Relaxed point defects in CdZn19Sn20N40 (P-4)

Each is one defect in a periodic cell, named by the atoms that it adds and removes. Nearby atoms may have rearranged, and its site needn't be the most stable one. Unless it was free, the lattice is the bulk crystal's, which may come from another functional.

N in place of one Zn atom (CdN41Sn20Zn18, charge -3), loosely relaxed in r2SCAN:
80
Lattice="0 0 9.4468 10.7077 0 0 0 10.7077 0" pbc="T T T"
Zn 7.508 1.062 0.023
Zn 4.325 2.106 0.014
Zn 8.469 4.24 0.019
Zn 5.281 5.32 0.022
Zn 2.148 6.506 0.009
Zn 9.66 7.434 0.021
Zn 6.45 8.535 0.017
Zn 3.278 9.668 0.005
Cd 0.103 0.145 0.206
N 0.865 2.845 0.585
N 3.882 0.5 1.159
N 7.917 2.676 1.18
N 4.752 3.744 1.195
N 9.09 5.839 1.174
N 5.873 6.93 1.16
N 2.712 8.113 1.175
N 7.027 10.119 1.169
N 10.172 8.934 1.27
N 1.727 5.296 1.487
Sn 2.087 0.981 2.204
Sn 9.637 2.035 2.255
Sn 6.367 3.194 2.388
Sn 3.176 4.28 2.435
Sn 7.483 6.39 2.36
Sn 4.269 7.46 2.377
Sn 1.11 8.503 2.45
Sn 8.593 9.593 2.423
Sn 5.41 10.659 2.372
Sn 10.674 5.353 2.45
N 2.638 2.601 3.527
N 9.051 0.478 3.649
N 5.868 1.571 3.576
N 10.134 3.681 3.554
N 6.942 4.804 3.566
N 3.8 5.883 3.641
N 7.992 7.984 3.58
N 4.86 9.05 3.569
N 1.653 10.113 3.629
N 0.493 6.956 3.688
Zn 7.46 1.021 4.723
Zn 4.248 2.097 4.698
Zn 1.046 3.157 4.68
Zn 8.546 4.243 4.705
Zn 2.149 6.385 4.743
Zn 3.246 9.586 4.71
Zn 0.017 10.681 4.696
Zn 5.387 5.348 4.753
Zn 9.595 7.514 4.754
Zn 6.426 8.528 4.756
N 3.789 0.459 5.823
N 7.951 2.635 5.806
N 4.817 3.742 5.831
N 9.067 5.903 5.837
N 0.528 1.579 5.871
N 1.586 4.766 5.879
N 5.902 6.943 5.922
N 2.696 7.981 5.891
N 10.168 9.097 5.908
N 6.957 10.118 5.909
Sn 2.178 1.045 7.015
Sn 9.585 2.138 7.003
Sn 6.397 3.192 7.064
Sn 3.204 4.236 7.074
Sn 10.669 5.319 7.056
Sn 7.504 6.374 7.108
Sn 4.288 7.463 7.105
Sn 1.082 8.542 7.07
Sn 8.572 9.616 7.11
Sn 5.354 10.691 7.091
N 9.749 3.839 8.034
N 2.986 2.524 8.09
N 9.062 0.56 8.249
N 1.718 10.132 8.217
N 5.946 1.57 8.278
N 6.843 4.814 8.294
N 3.7 5.866 8.287
N 0.531 6.931 8.265
N 8.054 7.991 8.307
N 4.859 9.064 8.292
N 1.114 3.748 9.392

N in place of one Zn atom (CdN41Sn20Zn18, charge +2, atomic moments summing to 0.8 μB), loosely relaxed in r2SCAN:
80
Lattice="0 0 9.4468 10.7077 0 0 0 10.7077 0" pbc="T T T"
Zn 5.38 5.374 0.007
Zn 4.346 2.103 0.092
N 1.481 3.106 0.317
N 0.861 2.026 1.016
N 1.639 4.377 0.96
N 8.042 2.675 1.118
N 9.085 5.872 1.128
N 3.793 0.475 1.155
N 4.878 3.734 1.152
N 5.9 6.969 1.165
N 2.671 7.962 1.158
N 10.158 9.023 1.22
N 6.982 10.167 1.151
Sn 9.665 2.227 2.298
Sn 10.691 5.283 2.269
Sn 2.27 1.063 2.399
Sn 6.47 3.198 2.377
Sn 3.304 4.217 2.379
Sn 7.498 6.426 2.37
Sn 4.294 7.482 2.366
Sn 1.084 8.525 2.368
Sn 8.568 9.637 2.378
Sn 5.397 10.672 2.38
N 9.182 0.592 3.484
N 3.727 5.855 3.539
N 0.578 6.852 3.491
N 1.596 10.184 3.528
N 5.877 1.601 3.562
N 2.708 2.669 3.603
N 10.199 3.753 3.56
N 6.939 4.819 3.573
N 8.034 8.032 3.572
N 4.788 9.095 3.581
Zn 0.017 0.032 4.712
Zn 7.501 1.093 4.69
Zn 1.093 3.223 4.74
Zn 8.555 4.311 4.714
Zn 5.32 5.32 4.747
Zn 2.146 6.375 4.724
Zn 9.653 7.467 4.682
Zn 6.409 8.54 4.711
Zn 3.2 9.655 4.746
Zn 4.306 2.144 4.768
N 7.965 2.701 5.816
N 9.102 5.911 5.84
N 2.679 8.007 5.838
N 10.185 9.108 5.825
N 6.934 10.18 5.816
N 3.704 0.59 5.938
N 0.525 1.63 5.902
N 1.591 4.804 5.925
N 5.875 6.933 5.851
N 4.715 3.733 5.971
Sn 9.573 2.206 7.043
Sn 1.064 8.526 7.03
Sn 8.542 9.625 7.01
Sn 2.074 1.073 7.138
Sn 6.399 3.223 7.084
Sn 10.654 5.333 7.099
Sn 7.495 6.424 7.052
Sn 4.295 7.5 7.054
Sn 5.353 10.705 7.073
Sn 3.138 4.324 7.194
N 8.958 0.581 8.165
N 10.053 3.77 8.234
N 8.037 8.035 8.249
N 1.72 10.091 8.227
N 5.825 1.62 8.28
N 6.922 4.839 8.263
N 3.764 5.919 8.315
N 0.525 6.951 8.284
N 4.851 9.084 8.268
N 2.44 2.761 8.743
Zn 2.155 6.478 9.348
Cd 10.693 0.06 9.419
Zn 7.451 1.07 9.425
Zn 8.53 4.288 9.39
Zn 9.613 7.487 9.42
Zn 6.452 8.557 9.431
Zn 3.261 9.575 9.44

N in place of one Zn atom (CdN41Sn20Zn18, charge -2, atomic moments summing to 0.7 μB), loosely relaxed in r2SCAN:
80
Lattice="0 0 9.4468 10.7077 0 0 0 10.7077 0" pbc="T T T"
Zn 7.503 1.066 0.025
Zn 4.316 2.109 0.022
Zn 8.501 4.25 0.017
Zn 5.3 5.323 0.019
Zn 2.149 6.478 0.007
Zn 9.657 7.44 0.022
Zn 6.445 8.538 0.018
Zn 3.26 9.66 0.016
Cd 0.089 0.108 0.161
N 0.796 2.738 0.47
N 3.787 0.522 1.183
N 8.007 2.656 1.191
N 4.796 3.733 1.194
N 9.097 5.844 1.178
N 5.878 6.934 1.159
N 2.698 8.095 1.175
N 6.987 10.141 1.171
N 10.156 8.956 1.277
N 1.719 5.199 1.423
Sn 2.05 0.998 2.311
Sn 9.666 2.036 2.353
Sn 6.412 3.185 2.382
Sn 3.201 4.273 2.417
Sn 10.693 5.343 2.429
Sn 7.487 6.396 2.36
Sn 4.273 7.463 2.37
Sn 1.098 8.5 2.446
Sn 8.555 9.596 2.418
Sn 5.363 10.675 2.369
N 2.646 2.619 3.549
N 5.872 1.573 3.564
N 10.15 3.693 3.571
N 6.955 4.803 3.559
N 3.798 5.881 3.624
N 7.989 7.99 3.584
N 4.847 9.057 3.565
N 1.638 10.101 3.645
N 9.047 0.471 3.651
N 0.499 6.944 3.672
Zn 7.446 1.023 4.731
Zn 4.267 2.107 4.706
Zn 1.061 3.177 4.707
Zn 8.541 4.253 4.717
Zn 5.39 5.355 4.744
Zn 2.158 6.39 4.738
Zn 9.6 7.515 4.746
Zn 3.249 9.583 4.722
Zn 0.004 10.672 4.721
Zn 6.413 8.531 4.755
N 3.794 0.467 5.821
N 7.953 2.636 5.809
N 4.83 3.75 5.828
N 9.065 5.912 5.831
N 0.529 1.581 5.869
N 1.597 4.784 5.882
N 5.898 6.947 5.923
N 2.695 7.989 5.896
N 10.167 9.094 5.917
N 6.954 10.123 5.912
Sn 2.189 1.061 7.009
Sn 9.587 2.149 7.002
Sn 10.675 5.347 7.042
Sn 6.399 3.194 7.071
Sn 3.22 4.252 7.067
Sn 7.504 6.382 7.109
Sn 4.288 7.474 7.113
Sn 1.085 8.546 7.076
Sn 8.566 9.618 7.113
Sn 5.353 10.698 7.098
N 9.769 3.858 8.023
N 2.994 2.542 8.087
N 1.72 10.15 8.219
N 9.06 0.571 8.252
N 5.942 1.576 8.293
N 6.865 4.81 8.3
N 3.715 5.87 8.292
N 0.531 6.942 8.272
N 8.051 7.998 8.314
N 4.849 9.078 8.303
N 1.1 3.627 9.285

N in place of one Sn atom (CdN41Sn19Zn19, charge +1), loosely relaxed in r2SCAN:
80
Lattice="0 0 9.4468 10.7077 0 0 0 10.7077 0" pbc="T T T"
Zn 1.059 3.243 0.033
Zn 8.486 4.359 0.003
Zn 5.475 5.352 0.027
Zn 2.178 6.429 0.031
Zn 9.622 7.46 0.009
N 6.944 10.175 1.144
N 3.651 0.567 1.161
N 1.747 4.792 1.19
N 9.125 5.839 1.182
N 5.925 6.94 1.173
N 2.689 8.052 1.172
N 0.4 1.788 1.294
N 10.13 8.98 1.25
N 7.46 2.707 1.388
N 5.239 3.45 1.378
N 6.237 2.746 2.011
Sn 5.305 0.014 2.274
Sn 4.311 7.499 2.349
Sn 2.04 1.11 2.401
Sn 3.365 4.232 2.424
Sn 0.064 5.333 2.36
Sn 1.078 8.54 2.4
Sn 8.532 9.609 2.391
Sn 9.423 2.228 2.472
Sn 7.501 6.332 2.452
N 5.959 1.93 3.109
N 4.823 9.154 3.538
N 9.051 0.538 3.568
N 2.674 2.685 3.589
N 10.144 3.788 3.599
N 3.792 5.892 3.566
N 0.564 6.927 3.594
N 8.025 8.032 3.587
N 1.573 10.181 3.58
N 6.977 4.863 3.671
Zn 10.677 0.017 4.725
Zn 7.5 1.161 4.686
Zn 4.317 2.248 4.66
Zn 1.051 3.246 4.73
Zn 8.515 4.368 4.72
Zn 5.433 5.375 4.708
Zn 2.168 6.395 4.735
Zn 9.635 7.477 4.715
Zn 6.413 8.562 4.699
Zn 3.215 9.642 4.705
N 3.794 0.597 5.779
N 8.013 2.714 5.848
N 6.927 10.237 5.79
N 0.518 1.631 5.877
N 4.81 3.776 5.871
N 1.604 4.814 5.922
N 9.147 5.917 5.931
N 5.876 7.011 5.91
N 2.707 8.014 5.868
N 10.164 9.12 5.876
Sn 2.174 1.107 7.011
Sn 1.077 8.548 7.049
Sn 8.523 9.655 7.026
Sn 5.336 10.702 7.032
Sn 9.61 2.192 7.059
Sn 6.415 3.23 7.05
Sn 3.223 4.295 7.107
Sn 0.004 5.363 7.14
Sn 7.504 6.451 7.051
Sn 4.288 7.49 7.124
N 8.936 0.612 8.207
N 5.834 1.618 8.243
N 6.962 4.825 8.249
N 1.737 10.161 8.163
N 2.668 2.682 8.312
N 10.121 3.744 8.35
N 0.573 6.975 8.323
N 8.041 8.057 8.272
N 4.84 9.125 8.295
N 3.806 5.852 8.357
Cd 10.698 0.016 9.441
Zn 7.366 1.014 9.382
Zn 4.251 2.046 9.391
Zn 6.444 8.531 9.438
Zn 3.219 9.624 9.434

N in place of one Sn atom (CdN41Sn19Zn19, charge -1, atomic moments summing to 1.5 μB), loosely relaxed in r2SCAN:
80
Lattice="0 0 9.4468 10.7077 0 0 0 10.7077 0" pbc="T T T"
Zn 7.47 1.07 0.026
Zn 4.26 2.106 0.007
Zn 9.66 7.49 0.007
Zn 6.443 8.578 0.016
Zn 3.245 9.642 0.021
Cd 0.173 0.106 0.164
N 3.825 0.506 1.03
N 4.819 3.736 1.129
N 1.595 4.88 1.125
N 9.085 5.875 1.141
N 5.883 6.949 1.143
N 8.071 2.661 1.184
N 2.671 8.03 1.159
N 6.974 10.166 1.185
N 10.163 9.01 1.26
N 0.961 1.833 1.552
Sn 5.282 -0.001 2.322
Sn 6.418 3.196 2.349
Sn 3.189 4.271 2.291
N 1.975 1.589 2.407
Sn 10.697 5.373 2.353
Sn 7.486 6.424 2.352
Sn 4.278 7.49 2.354
Sn 1.114 8.599 2.442
Sn 8.556 9.629 2.402
Sn 9.672 2.155 2.454
N 2.447 2.503 3.31
N 5.864 1.597 3.546
N 6.944 4.812 3.547
N 3.734 5.849 3.536
N 9.09 0.533 3.606
N 10.136 3.805 3.599
N 0.534 6.93 3.58
N 8.022 8.004 3.586
N 4.836 9.082 3.563
N 1.578 10.079 3.722
Zn 4.212 2.051 4.618
Zn 7.457 1.059 4.727
Zn 1.003 3.2 4.715
Zn 8.526 4.313 4.734
Zn 5.335 5.329 4.697
Zn 2.14 6.394 4.704
Zn 9.641 7.478 4.728
Zn 6.418 8.549 4.73
Zn 3.218 9.637 4.684
Zn 0.022 10.695 4.714
N 4.762 3.691 5.801
N 3.769 0.528 5.857
N 0.517 1.613 5.878
N 8.015 2.686 5.858
N 1.597 4.781 5.857
N 9.101 5.879 5.905
N 5.894 6.917 5.87
N 2.702 7.981 5.857
N 10.147 9.091 5.893
N 6.959 10.158 5.891
Sn 2.158 1.071 7.03
Sn 6.388 3.201 7.041
Sn 1.087 8.553 7.023
Sn 9.615 2.148 7.07
Sn 3.211 4.272 7.057
Sn 0.005 5.339 7.091
Sn 7.496 6.426 7.099
Sn 4.295 7.483 7.071
Sn 8.569 9.643 7.107
Sn 5.351 10.701 7.096
N 1.729 10.13 8.182
N 9.065 0.576 8.29
N 5.894 1.616 8.271
N 2.678 2.67 8.261
N 10.194 3.719 8.319
N 6.95 4.792 8.265
N 3.751 5.868 8.269
N 0.546 6.963 8.263
N 8.043 8.026 8.307
N 4.851 9.069 8.273
Zn 1.155 3.282 9.431
Zn 8.556 4.258 9.446
Zn 5.357 5.345 9.43
Zn 2.152 6.47 9.42

N in place of one Sn atom (CdN41Sn19Zn19, charge -3), loosely relaxed in r2SCAN:
80
Lattice="0 0 9.4468 10.7077 0 0 0 10.7077 0" pbc="T T T"
Zn 7.449 1.06 0.017
Zn 4.256 2.106 0.014
Zn 1.178 3.312 0.028
Zn 8.519 4.238 0.007
Zn 9.646 7.472 0.004
Zn 6.431 8.587 0.014
Zn 3.237 9.654 0.023
Cd 0.198 0.209 0.323
N 4.001 0.443 0.924
N 7.902 2.688 1.147
N 4.746 3.779 1.142
N 1.569 4.963 1.11
N 9.057 5.854 1.134
N 5.872 6.952 1.147
N 2.667 8.036 1.159
N 10.17 8.962 1.245
N 7.024 10.132 1.185
N 1.593 1.917 1.559
Sn 9.647 2.017 2.199
Sn 5.326 0.008 2.307
Sn 3.147 4.372 2.31
Sn 10.65 5.294 2.348
Sn 6.345 3.206 2.352
Sn 7.473 6.414 2.352
Sn 4.278 7.541 2.354
Sn 8.589 9.607 2.411
Sn 1.09 8.534 2.46
N 2.241 1.671 2.585
N 2.639 2.716 3.487
N 10.115 3.655 3.496
N 6.93 4.808 3.549
N 9.036 0.529 3.609
N 5.854 1.601 3.567
N 3.742 5.929 3.552
N 0.49 6.842 3.578
N 8.01 7.985 3.59
N 4.84 9.115 3.57
N 1.495 9.941 3.775
Zn 7.463 1.055 4.721
Zn 4.229 2.101 4.658
Zn 0.98 3.17 4.678
Zn 8.558 4.238 4.668
Zn 5.33 5.348 4.69
Zn 2.109 6.406 4.71
Zn 9.638 7.464 4.726
Zn 6.407 8.57 4.729
Zn 3.171 9.667 4.654
Zn 10.68 10.685 4.675
N 4.786 3.735 5.829
N 3.75 0.535 5.863
N 0.505 1.601 5.875
N 8.028 2.683 5.862
N 1.577 4.773 5.857
N 9.091 5.835 5.88
N 5.893 6.926 5.858
N 2.683 7.977 5.882
N 10.102 9.066 5.91
N 6.932 10.157 5.901
Sn 2.138 1.066 7.037
Sn 6.405 3.205 7.037
Sn 3.197 4.269 7.05
Sn 1.063 8.577 7.024
Sn 9.615 2.128 7.085
Sn 10.7 5.328 7.088
Sn 7.495 6.418 7.073
Sn 4.284 7.471 7.059
Sn 8.542 9.64 7.118
Sn 5.326 10.699 7.106
N 5.889 1.627 8.235
N 2.665 2.672 8.25
N 0.518 6.969 8.245
N 1.67 10.153 8.219
N 9.052 0.557 8.285
N 10.189 3.713 8.33
N 6.933 4.808 8.256
N 3.732 5.865 8.264
N 8.022 8.004 8.299
N 4.847 9.041 8.25
Zn 5.329 5.341 9.428
Zn 2.124 6.512 9.408

N in place of one Sn atom (CdN41Sn19Zn19, charge +2, atomic moments summing to 0.7 μB), loosely relaxed in r2SCAN:
80
Lattice="0 0 9.4468 10.7077 0 0 0 10.7077 0" pbc="T T T"
Zn 1.053 3.236 0.023
Zn 5.464 5.346 0.012
Zn 2.178 6.423 0.021
N 3.661 0.567 1.162
N 1.737 4.789 1.178
N 9.128 5.825 1.166
N 5.914 6.934 1.165
N 2.686 8.045 1.163
N 10.125 8.97 1.249
N 6.944 10.179 1.151
N 0.408 1.777 1.283
N 7.473 2.735 1.421
N 5.253 3.491 1.413
N 6.243 2.766 2.038
Sn 5.307 0.019 2.282
Sn 4.298 7.505 2.348
Sn 2.043 1.1 2.398
Sn 3.339 4.222 2.418
Sn 0.069 5.325 2.356
Sn 7.537 6.43 2.365
Sn 1.078 8.536 2.396
Sn 8.538 9.617 2.387
Sn 9.445 2.2 2.465
N 5.962 1.945 3.131
N 4.822 9.152 3.536
N 9.05 0.527 3.576
N 2.664 2.678 3.588
N 10.134 3.777 3.587
N 3.79 5.882 3.552
N 0.563 6.919 3.586
N 8.026 8.029 3.595
N 1.572 10.175 3.578
N 7.032 5.047 3.802
Zn 10.681 0.009 4.728
Zn 7.495 1.152 4.687
Zn 4.305 2.239 4.662
Zn 1.049 3.238 4.73
Zn 5.352 5.388 4.75
Zn 2.163 6.392 4.729
Zn 9.655 7.484 4.72
Zn 6.407 8.582 4.703
Zn 3.212 9.639 4.705
Zn 8.579 4.33 4.759
N 3.792 0.592 5.78
N 8.005 2.707 5.848
N 6.925 10.234 5.797
N 0.515 1.625 5.873
N 4.806 3.768 5.872
N 1.601 4.81 5.913
N 9.131 5.912 5.914
N 5.887 7.001 5.892
N 2.709 8.007 5.86
N 10.163 9.114 5.876
Sn 2.169 1.1 7.01
Sn 1.08 8.545 7.043
Sn 8.525 9.655 7.026
Sn 5.333 10.702 7.036
Sn 9.61 2.177 7.059
Sn 6.409 3.222 7.057
Sn 3.213 4.286 7.107
Sn 0.002 5.354 7.129
Sn 7.504 6.454 7.064
Sn 4.287 7.488 7.114
N 8.931 0.607 8.213
N 6.96 4.823 8.247
N 1.739 10.153 8.162
N 5.835 1.618 8.256
N 2.665 2.677 8.311
N 10.115 3.74 8.339
N 3.806 5.85 8.345
N 0.57 6.964 8.308
N 8.04 8.056 8.275
N 4.844 9.114 8.288
Cd 10.701 0.004 9.435
Zn 7.369 1.018 9.391
Zn 4.245 2.041 9.388
Zn 8.483 4.337 9.439
Zn 9.638 7.464 9.438
Zn 6.44 8.544 9.429
Zn 3.22 9.62 9.43

N in place of one Sn atom (CdN41Sn19Zn19, charge -2, atomic moments summing to 0.7 μB), loosely relaxed in r2SCAN:
80
Lattice="0 0 9.4468 10.7077 0 0 0 10.7077 0" pbc="T T T"
Zn 7.47 1.067 0.026
Zn 4.259 2.099 0.01
Zn 9.667 7.493 0.011
Zn 6.441 8.583 0.023
Zn 3.253 9.623 0.015
Cd 0.205 0.112 0.195
N 3.886 0.47 0.974
N 4.797 3.739 1.14
N 1.583 4.888 1.112
N 9.081 5.872 1.136
N 5.883 6.946 1.146
N 8.05 2.667 1.181
N 2.672 8.019 1.16
N 7 10.159 1.189
N 10.183 9 1.265
N 0.947 1.862 1.564
Sn 3.168 4.295 2.298
Sn 5.283 10.702 2.302
N 1.993 1.616 2.395
Sn 9.666 2.166 2.444
Sn 6.403 3.193 2.35
Sn 10.691 5.364 2.351
Sn 7.489 6.425 2.352
Sn 4.28 7.505 2.357
Sn 8.579 9.629 2.401
Sn 1.13 8.599 2.47
N 2.43 2.55 3.315
N 5.853 1.594 3.548
N 6.938 4.813 3.543
N 3.74 5.865 3.54
N 9.094 0.54 3.605
N 10.118 3.811 3.606
N 0.527 6.908 3.578
N 8.031 8.003 3.586
N 4.853 9.085 3.568
N 1.58 10.05 3.741
Zn 4.18 2.051 4.6
Zn 7.455 1.055 4.722
Zn 1.002 3.214 4.709
Zn 8.521 4.317 4.734
Zn 5.333 5.328 4.696
Zn 2.136 6.396 4.704
Zn 9.649 7.477 4.73
Zn 6.43 8.553 4.734
Zn 3.219 9.632 4.681
Zn 0.034 10.688 4.704
N 4.755 3.69 5.796
N 3.769 0.528 5.859
N 0.519 1.618 5.873
N 8.017 2.686 5.851
N 1.595 4.785 5.865
N 9.096 5.88 5.909
N 5.903 6.911 5.864
N 2.71 7.965 5.866
N 10.132 9.087 5.905
N 6.962 10.161 5.899
Sn 2.156 1.066 7.03
Sn 6.388 3.202 7.029
Sn 1.088 8.554 7.009
Sn 9.615 2.142 7.067
Sn 3.206 4.265 7.061
Sn 0.003 5.344 7.092
Sn 7.497 6.431 7.104
Sn 4.3 7.468 7.067
Sn 8.568 9.643 7.121
Sn 5.347 10.699 7.106
N 1.73 10.124 8.179
N 9.08 0.575 8.301
N 5.904 1.626 8.259
N 2.667 2.667 8.267
N 10.179 3.723 8.31
N 6.94 4.795 8.262
N 3.753 5.858 8.271
N 0.544 6.969 8.26
N 8.041 8.024 8.319
N 4.86 9.048 8.26
Zn 1.132 3.285 9.43
Zn 8.544 4.256 9.444
Zn 5.35 5.338 9.437
Zn 2.151 6.473 9.415

Cd in place of one N atom (Cd2N39Sn20Zn19, charge +1), loosely relaxed in r2SCAN:
80
Lattice="0 0 9.4468 10.7077 0 0 0 10.7077 0" pbc="T T T"
Zn 7.473 1.087 0.011
Zn 4.303 2.143 0.011
Zn 8.545 4.281 0.037
Zn 5.373 5.372 0.003
Zn 9.572 7.43 0.043
Cd 1.329 4.936 0.489
N 4.964 3.716 1.112
N 5.786 7.009 1.137
N 3.747 0.566 1.179
N 8.093 2.652 1.163
N 8.887 5.91 1.201
N 2.648 8.163 1.227
N 6.952 10.18 1.156
N 0.565 1.644 1.312
N 10.097 8.938 1.285
Sn 3.309 4.27 2.249
Sn 5.359 0.012 2.366
Sn 2.192 1.084 2.448
Sn 9.63 2.172 2.45
Sn 6.494 3.202 2.361
Sn 7.339 6.466 2.387
Sn 4.24 7.509 2.393
Sn 8.51 9.629 2.406
Sn 10.466 5.414 2.501
Sn 1.018 8.541 2.468
N 9.081 0.528 3.586
N 5.905 1.615 3.559
N 2.719 2.734 3.574
N 6.909 4.825 3.582
N 3.736 5.87 3.552
N 7.963 8.032 3.596
N 4.811 9.113 3.559
N 1.59 10.18 3.605
N 10.091 3.749 3.707
N 0.472 6.976 3.705
Zn 10.674 0.001 4.72
Zn 7.469 1.071 4.729
Zn 4.328 2.188 4.705
Zn 1.091 3.242 4.695
Zn 5.32 5.327 4.731
Zn 2.145 6.381 4.698
Zn 6.393 8.586 4.725
Zn 3.23 9.63 4.695
Zn 8.465 4.312 4.767
Zn 9.538 7.516 4.758
N 3.806 0.534 5.794
N 0.529 1.616 5.844
N 5.922 6.946 5.841
N 2.691 8.007 5.82
N 7.969 2.696 5.876
N 4.804 3.755 5.915
N 1.612 4.813 5.889
N 9.071 5.899 5.91
N 10.132 9.113 5.883
N 6.937 10.171 5.864
Sn 2.185 1.028 6.934
Sn 9.595 2.15 6.996
Sn 10.695 5.348 7.028
Sn 4.338 7.541 6.986
Sn 1.064 8.548 6.974
Sn 5.359 0.022 7.07
Sn 6.4 3.217 7.121
Sn 3.204 4.29 7.092
Sn 7.478 6.43 7.115
Sn 8.518 9.633 7.071
N 1.731 10.117 8.146
N 8.987 0.59 8.195
N 2.696 2.599 8.229
N 3.794 5.944 8.234
N 5.872 1.601 8.295
N 10.206 3.736 8.304
N 6.968 4.818 8.297
N 0.556 6.94 8.3
N 8.022 8.041 8.301
N 4.82 9.113 8.26
Zn 0.965 2.609 9.163
Zn 2.422 7.017 9.163
Zn 6.405 8.587 9.446
Zn 3.26 9.732 9.432
Cd 10.687 10.597 9.44

Cd in place of one N atom (Cd2N39Sn20Zn19, charge +3), loosely relaxed in r2SCAN:
80
Lattice="0 0 9.4468 10.7077 0 0 0 10.7077 0" pbc="T T T"
Zn 4.235 2.182 0.026
Zn 8.587 4.268 0.012
Zn 5.381 5.361 0.011
Zn 9.605 7.443 0
Zn 3.178 9.619 0.027
Zn 7.591 1.105 0.061
Zn 6.52 8.479 0.068
N 3.714 0.545 1.133
N 1.563 4.846 1.112
N 6.989 10.168 1.14
N 8.053 2.675 1.204
N 4.814 3.761 1.157
N 9.08 5.864 1.174
N 5.906 6.95 1.201
N 2.655 8.035 1.171
N 10.082 8.988 1.22
N 0.564 1.733 1.273
Sn 5.355 0.007 2.238
Sn 6.433 3.244 2.336
Sn 3.174 4.354 2.27
Sn 4.279 7.484 2.33
Sn 1.005 8.501 2.334
Sn 2.15 1.09 2.387
Sn 9.636 2.162 2.448
Sn 10.685 5.334 2.368
Sn 7.509 6.413 2.401
Sn 8.542 9.622 2.425
N 2.662 2.752 3.539
N 1.555 10.151 3.531
N 9.066 0.533 3.601
N 5.813 1.592 3.58
N 10.155 3.771 3.619
N 6.934 4.811 3.589
N 3.744 5.897 3.556
N 0.533 6.923 3.585
N 7.992 8.024 3.616
N 4.778 9.167 3.58
Zn 4.354 2.802 4.481
Zn 2.915 9.122 4.474
Zn 1.057 3.239 4.734
Zn 8.543 4.308 4.74
Zn 5.373 5.452 4.725
Zn 2.115 6.314 4.714
Zn 9.629 7.462 4.721
Zn 10.683 10.701 4.721
Zn 7.492 1.101 4.75
Zn 6.407 8.542 4.752
Cd 4.412 0.357 5.123
N 0.562 1.59 5.841
N 10.19 9.082 5.845
N 8.009 2.695 5.867
N 1.603 4.791 5.918
N 9.095 5.889 5.89
N 5.89 6.986 5.917
N 2.671 7.906 5.92
N 6.892 10.186 5.917
N 4.852 3.864 5.975
Sn 2.197 1.078 7.02
Sn 9.646 2.161 7.028
Sn 8.6 9.597 7.039
Sn 6.463 3.24 7.123
Sn 3.192 4.316 7.148
Sn 10.693 5.352 7.094
Sn 7.506 6.416 7.095
Sn 4.298 7.467 7.129
Sn 1.057 8.523 7.069
Sn 5.627 10.62 7.517
N 8.98 0.57 8.16
N 1.753 10.132 8.152
N 2.675 2.656 8.279
N 10.162 3.729 8.275
N 6.979 4.831 8.325
N 0.513 6.961 8.297
N 8.038 8.035 8.274
N 5.915 1.688 8.417
N 3.75 5.898 8.351
N 4.833 9.013 8.429
Cd 0.01 0.018 9.434
Zn 1.042 3.221 9.432
Zn 2.112 6.451 9.437

Cd in place of one N atom (Cd2N39Sn20Zn19, charge +2, atomic moments summing to 0.7 μB), loosely relaxed in r2SCAN:
80
Lattice="0 0 9.4468 10.7077 0 0 0 10.7077 0" pbc="T T T"
Zn 7.464 1.082 0.008
Zn 4.279 2.142 0.005
Zn 8.542 4.268 0.026
Zn 9.593 7.447 0.03
Cd 1.302 4.95 0.45
N 4.886 3.737 1.119
N 5.82 6.999 1.132
N 3.742 0.57 1.179
N 8.06 2.66 1.161
N 8.965 5.89 1.19
N 2.667 8.159 1.229
N 6.955 10.179 1.158
N 0.554 1.65 1.312
N 10.106 8.937 1.289
Sn 3.283 4.269 2.323
Sn 5.358 0.013 2.364
Sn 2.184 1.077 2.443
Sn 9.604 2.159 2.435
Sn 6.453 3.207 2.35
Sn 7.376 6.454 2.373
Sn 4.267 7.514 2.385
Sn 8.514 9.626 2.406
Sn 1.036 8.557 2.46
Sn 10.458 5.426 2.578
N 9.079 0.526 3.587
N 5.899 1.619 3.555
N 2.704 2.72 3.587
N 6.915 4.823 3.562
N 3.741 5.882 3.552
N 7.974 8.021 3.588
N 4.817 9.113 3.56
N 1.594 10.181 3.611
N 10.098 3.735 3.693
N 0.5 6.984 3.7
Zn 10.675 0.003 4.721
Zn 7.466 1.069 4.727
Zn 4.331 2.174 4.711
Zn 1.085 3.229 4.71
Zn 5.335 5.33 4.728
Zn 2.162 6.391 4.713
Zn 6.398 8.579 4.723
Zn 3.235 9.63 4.7
Zn 8.456 4.306 4.765
Zn 9.542 7.525 4.762
N 3.803 0.536 5.804
N 5.919 6.94 5.845
N 2.696 8.008 5.828
N 0.524 1.616 5.852
N 7.97 2.697 5.875
N 4.809 3.756 5.903
N 1.609 4.814 5.875
N 9.07 5.896 5.896
N 10.138 9.111 5.882
N 6.936 10.169 5.86
Sn 2.182 1.032 6.941
Sn 9.59 2.145 7.002
Sn 10.694 5.348 7.015
Sn 4.34 7.539 6.996
Sn 1.07 8.555 6.979
Sn 5.36 0.018 7.073
Sn 6.398 3.215 7.12
Sn 3.206 4.29 7.07
Sn 7.48 6.428 7.114
Sn 8.518 9.631 7.067
N 8.98 0.587 8.197
N 2.679 2.623 8.232
N 3.776 5.932 8.241
N 1.733 10.122 8.155
N 5.859 1.605 8.299
N 10.204 3.746 8.303
N 6.963 4.818 8.302
N 0.558 6.931 8.299
N 8.035 8.034 8.3
N 4.829 9.108 8.266
Zn 0.95 2.601 9.158
Zn 2.423 7.036 9.156
Zn 5.364 5.374 9.445
Zn 6.422 8.59 9.442
Zn 3.27 9.736 9.43
Cd 10.682 10.596 9.437
